Relaxed structures: P4/nmm ZrS(001) on Fm-3m CaS(100)

5 cells of ZrS(001) on 4 of CaS(100), with [2-10] along [011]; the film is strained by +0.1% and +0.1% in the plane and +0.1% along its normal. The learned potential PET-MAD placed the film on the substrate, for up to three pairs of terminations. DFT then relaxed up to 6 Å on each side of the interface, with the rest of the substrate held and the rest of the film rigid, and the same atoms of each slab alone.

The interface (28 Ca, 58 S and 30 Zr atoms), relaxed in r2SCAN+rVV10:
116
Lattice="8.0386 0 0 0 8.0386 0 0 0 48" pbc="T T F"
S 2.013 2.008 6.546
S 6.032 2.008 6.546
S 2.013 6.027 6.546
S 6.032 6.027 6.546
Ca 0.003 4.017 6.628
Ca 4.023 4.017 6.628
Ca 0.003 8.036 6.628
Ca 4.023 8.036 6.628
S 0 -0.001 9.421
S 4.02 -0.001 9.421
Ca 2.012 2.009 9.386
Ca 6.031 2.009 9.386
S 0 4.019 9.421
S 4.02 4.019 9.421
Ca 2.012 6.028 9.386
Ca 6.031 6.028 9.386
Ca 0 0 12.244
Ca 4.019 0 12.244
S 2.01 2.01 12.244
S 6.029 2.01 12.244
Ca 0 4.019 12.244
Ca 4.019 4.019 12.244
S 2.01 6.029 12.244
S 6.029 6.029 12.244
S 0 0 15.086
S 4.019 0 15.086
Ca 2.01 2.01 15.086
Ca 6.029 2.01 15.086
S 0 4.019 15.086
S 4.019 4.019 15.086
Ca 2.01 6.029 15.086
Ca 6.029 6.029 15.086
Ca 0 0 17.928
Ca 4.019 0 17.928
S 2.01 2.01 17.928
S 6.029 2.01 17.928
Ca 0 4.019 17.928
Ca 4.019 4.019 17.928
S 2.01 6.029 17.928
S 6.029 6.029 17.928
S 0 0 20.76
S 4.019 0 20.77
Ca 1.998 2.008 20.776
Ca 6.031 1.998 20.776
S 0.001 4.02 20.77
S 4.019 4.02 20.756
Ca 2.008 6.041 20.777
Ca 6.041 6.031 20.776
Ca 4.02 4.021 23.509
Ca 0 -0.001 23.586
Ca 4.019 0.002 23.576
S 1.964 2.042 23.621
S 5.997 1.965 23.616
Ca 0.001 4.018 23.576
S 6.075 5.996 23.62
S 2.043 6.075 23.625
S 8.034 8.01 26.604
S 3.266 1.561 26.754
S 6.441 3.237 26.76
S 1.591 4.739 26.753
S 4.768 6.411 26.759
Zr 5.684 0.796 27.334
Zr 0.827 2.322 27.331
Zr 7.21 5.658 27.331
Zr 2.348 7.18 27.329
Zr 4.016 3.987 27.432
Zr 3.219 1.576 29.44
Zr 6.415 3.19 29.443
Zr 1.606 4.773 29.44
Zr 4.802 6.386 29.443
Zr 8.03 8.002 29.383
S 5.625 0.76 29.956
S 0.79 2.368 29.956
S 4.01 3.981 30.009
S 7.232 5.597 29.954
S 2.396 7.202 29.954
S 3.21 1.574 32.23
S 6.426 3.182 32.23
S 1.603 4.79 32.23
S 4.818 6.397 32.23
S 8.033 8.005 32.23
Zr 5.622 0.77 32.852
Zr 0.799 2.378 32.852
Zr 4.014 3.986 32.852
Zr 7.23 5.593 32.852
Zr 2.406 7.201 32.852
Zr 3.21 1.574 34.922
Zr 6.426 3.182 34.922
Zr 1.603 4.79 34.922
Zr 4.818 6.397 34.922
Zr 8.033 8.005 34.922
S 5.622 0.77 35.544
S 0.799 2.378 35.544
S 4.014 3.986 35.544
S 7.23 5.593 35.544
S 2.406 7.201 35.544
S 3.208 1.563 37.86
S 6.423 3.171 37.86
S 1.6 4.779 37.86
S 4.816 6.386 37.86
S 8.031 7.994 37.86
Zr 5.62 0.759 38.566
Zr 0.797 2.366 38.566
Zr 4.012 3.974 38.566
Zr 7.228 5.582 38.566
Zr 2.405 7.19 38.566
Zr 3.206 1.565 40.512
Zr 6.421 3.172 40.512
Zr 1.598 4.78 40.512
Zr 4.814 6.388 40.512
Zr 8.029 7.996 40.512
S 5.615 0.759 41.232
S 0.792 2.367 41.232
S 4.008 3.974 41.232
S 7.223 5.582 41.232
S 2.4 7.19 41.232

The strained slab of P4/nmm ZrS(001) alone (30 S and 30 Zr atoms), relaxed in r2SCAN+rVV10:
60
Lattice="8.0386 0 0 0 8.0386 0 0 0 28" pbc="T T F"
S 3.209 1.576 6.822
S 6.425 3.184 6.822
S 1.601 4.792 6.822
S 4.817 6.399 6.822
S 8.032 8.007 6.822
Zr 5.621 0.772 7.491
Zr 0.798 2.38 7.491
Zr 4.013 3.988 7.491
Zr 7.228 5.595 7.491
Zr 2.405 7.203 7.491
Zr 3.209 1.58 9.553
Zr 6.425 3.188 9.553
Zr 1.602 4.796 9.553
Zr 4.817 6.404 9.553
Zr 8.033 8.011 9.553
S 5.621 0.776 10.094
S 0.798 2.384 10.094
S 4.013 3.992 10.094
S 7.229 5.6 10.094
S 2.406 7.207 10.094
S 3.209 1.58 12.346
S 6.424 3.188 12.346
S 1.601 4.795 12.346
S 4.817 6.403 12.346
S 8.032 8.011 12.346
Zr 5.621 0.776 12.969
Zr 0.797 2.384 12.969
Zr 4.013 3.991 12.969
Zr 7.228 5.599 12.969
Zr 2.405 7.207 12.969
Zr 3.209 1.58 15.038
Zr 6.424 3.188 15.038
Zr 1.601 4.795 15.038
Zr 4.817 6.403 15.038
Zr 8.032 8.011 15.038
S 5.621 0.776 15.661
S 0.797 2.384 15.661
S 4.013 3.991 15.661
S 7.228 5.599 15.661
S 2.405 7.207 15.661
S 3.207 1.569 17.977
S 6.422 3.177 17.977
S 1.599 4.785 17.977
S 4.814 6.392 17.977
S 8.03 8 17.977
Zr 5.619 0.764 18.682
Zr 0.796 2.372 18.682
Zr 4.011 3.98 18.682
Zr 7.226 5.588 18.682
Zr 2.403 7.195 18.682
Zr 3.205 1.571 20.628
Zr 6.42 3.178 20.628
Zr 1.597 4.786 20.628
Zr 4.812 6.394 20.628
Zr 8.028 8.001 20.628
S 5.614 0.765 21.348
S 0.791 2.372 21.348
S 4.006 3.98 21.348
S 7.222 5.588 21.348
S 2.399 7.195 21.348
